Relaxed structures: CuPd(110) on HfO2(210) (polar orthorhombic hafnia structure)

The metal film is strained to fit the substrate, and the learned potential PET-MAD placed it. DFT then relaxed the substrate's upper half and the film's two nearest planes, with the rest of the film rigid.

The substrate's slab alone (32 Hf and 64 O atoms), relaxed in r2SCAN+rVV10:
96
Lattice="0 -10.0897 0 11.3171 -5.0449 0 0 0 27.8966" pbc="T T F"
O 10.199 -14.251 5.508
O 10.199 -9.206 5.508
O 4.4 -8.933 5.5
O 4.4 -3.888 5.5
Hf 5.941 -9.956 6.146
Hf 5.941 -4.911 6.146
O 7.528 -8.741 6.277
Hf 0.212 -8.022 6.303
O 7.528 -3.696 6.277
Hf 0.212 -2.978 6.303
O 7.642 -11.219 6.505
O 1.828 -9.152 6.467
O 7.642 -6.174 6.505
O 1.828 -4.107 6.467
O 1.839 -6.641 6.583
O 1.839 -1.596 6.583
O 5.185 -11.697 6.861
Hf 3.475 -7.803 6.874
O 5.185 -6.652 6.861
Hf 3.475 -2.758 6.874
Hf 9.126 -9.978 7.007
Hf 9.126 -4.933 7.007
O 10.366 -11.705 7.223
O 10.366 -6.66 7.223
Hf 7.016 -12.53 7.928
Hf 7.016 -7.485 7.928
O 11.048 -14.156 8.012
O 5.681 -9.193 7.959
O 11.048 -9.111 8.012
O 5.681 -4.148 7.959
Hf 1.586 -10.247 8.193
Hf 1.586 -5.202 8.193
O 3.173 -8.876 8.583
O 3.173 -3.831 8.583
O 8.513 -13.867 8.686
O 8.513 -8.822 8.686
O 3.252 -11.385 8.79
O 3.252 -6.34 8.79
O 8.553 -11.365 8.994
O 8.553 -6.32 8.994
Hf 10.24 -12.608 9.221
Hf 10.24 -7.563 9.221
O 0.805 -6.847 9.258
O 0.805 -1.802 9.258
O 5.848 -11.919 9.529
Hf 4.739 -10.086 9.523
O 5.848 -6.874 9.529
Hf 4.739 -5.041 9.523
O 1.339 -9.371 10.227
O 1.339 -4.326 10.227
Hf 2.493 -7.629 10.269
Hf 2.493 -2.584 10.269
Hf 8.379 -10.014 10.544
O 6.462 -9.358 10.539
Hf 8.379 -4.969 10.544
O 6.462 -4.313 10.539
O 10.041 -13.845 10.828
O 10.041 -8.8 10.828
O 4.003 -8.882 11.026
O 4.003 -3.837 11.026
O 10.063 -11.302 11.115
O 10.063 -6.257 11.115
O 4.078 -11.418 11.227
O 4.078 -6.373 11.227
Hf 5.686 -7.708 11.606
Hf 5.686 -2.663 11.606
O 7.538 -11.589 11.771
O 1.571 -6.665 11.828
O 7.538 -6.544 11.771
O 1.571 -1.62 11.828
Hf 0.246 -9.993 11.896
Hf 0.246 -4.949 11.896
O 8.203 -9.124 12.557
O 8.203 -4.079 12.557
Hf 9.445 -12.461 12.795
Hf 9.445 -7.416 12.795
Hf 3.793 -10.324 12.918
O 2.067 -9.167 12.906
Hf 3.793 -5.279 12.918
O 2.067 -4.122 12.906
O 5.417 -9.144 13.217
O 5.417 -4.099 13.217
O 10.926 -13.717 13.306
O 5.443 -11.655 13.33
O 10.926 -8.672 13.306
O 5.443 -6.61 13.33
O 11.06 -11.24 13.53
Hf 7.051 -10.507 13.467
O 11.06 -6.195 13.53
Hf 7.051 -5.462 13.467
Hf 1.321 -7.423 13.642
Hf 1.321 -2.378 13.642
O 8.384 -11.674 14.286
O 8.384 -6.629 14.286
O 2.856 -6.398 14.293
O 2.856 -1.354 14.293

The strained film alone (36 Cu and 36 Pd atoms), relaxed in r2SCAN+rVV10:
72
Lattice="0 -10.0897 0 11.3171 -5.0449 0 0 0 27.8966" pbc="T T F"
Pd 7.925 -13.285 16.298
Cu 10.44 -12.725 16.313
Pd 4.153 -11.604 16.298
Cu 6.668 -11.043 16.313
Pd 9.183 -10.482 16.298
Pd 0.381 -9.922 16.298
Cu 2.896 -9.361 16.313
Pd 5.411 -8.801 16.298
Cu 7.925 -8.24 16.313
Pd 10.44 -7.68 16.298
Pd 1.638 -7.119 16.298
Cu 4.153 -6.559 16.313
Pd 6.668 -5.998 16.298
Cu 9.183 -5.437 16.313
Cu 0.381 -4.877 16.313
Pd 2.896 -4.316 16.298
Cu 5.411 -3.756 16.313
Cu 1.638 -2.074 16.313
Pd 9.812 -14.126 18.349
Pd 6.04 -12.444 18.349
Cu 8.555 -11.884 18.336
Pd 11.069 -11.323 18.349
Pd 2.267 -10.763 18.349
Cu 4.782 -10.202 18.336
Pd 7.297 -9.641 18.349
Cu 9.812 -9.081 18.336
Cu 1.01 -8.52 18.336
Pd 3.525 -7.96 18.349
Cu 6.04 -7.399 18.336
Pd 8.555 -6.839 18.349
Cu 11.07 -6.278 18.336
Cu 2.267 -5.718 18.336
Pd 4.782 -5.157 18.349
Cu 7.297 -4.596 18.336
Pd 1.01 -3.476 18.349
Cu 3.525 -2.915 18.336
Pd 7.927 -13.284 20.405
Cu 10.442 -12.724 20.405
Pd 4.155 -11.603 20.405
Cu 6.67 -11.042 20.405
Pd 9.185 -10.482 20.405
Pd 0.383 -9.921 20.405
Cu 2.897 -9.361 20.405
Pd 5.412 -8.8 20.405
Cu 7.927 -8.239 20.405
Pd 10.442 -7.679 20.405
Pd 1.64 -7.118 20.405
Cu 4.155 -6.558 20.405
Pd 6.67 -5.997 20.405
Cu 9.185 -5.437 20.405
Cu 0.382 -4.876 20.405
Pd 2.897 -4.316 20.405
Cu 5.412 -3.755 20.405
Cu 1.64 -2.074 20.405
Pd 9.813 -14.125 22.502
Pd 6.041 -12.443 22.502
Cu 8.556 -11.883 22.502
Pd 11.071 -11.322 22.502
Pd 2.269 -10.762 22.502
Cu 4.784 -10.201 22.502
Pd 7.298 -9.641 22.502
Cu 9.813 -9.08 22.502
Cu 1.011 -8.52 22.502
Pd 3.526 -7.959 22.502
Cu 6.041 -7.399 22.502
Pd 8.556 -6.838 22.502
Cu 11.071 -6.278 22.502
Cu 2.269 -5.717 22.502
Pd 4.784 -5.156 22.502
Cu 7.298 -4.596 22.502
Pd 1.011 -3.475 22.502
Cu 3.526 -2.914 22.502
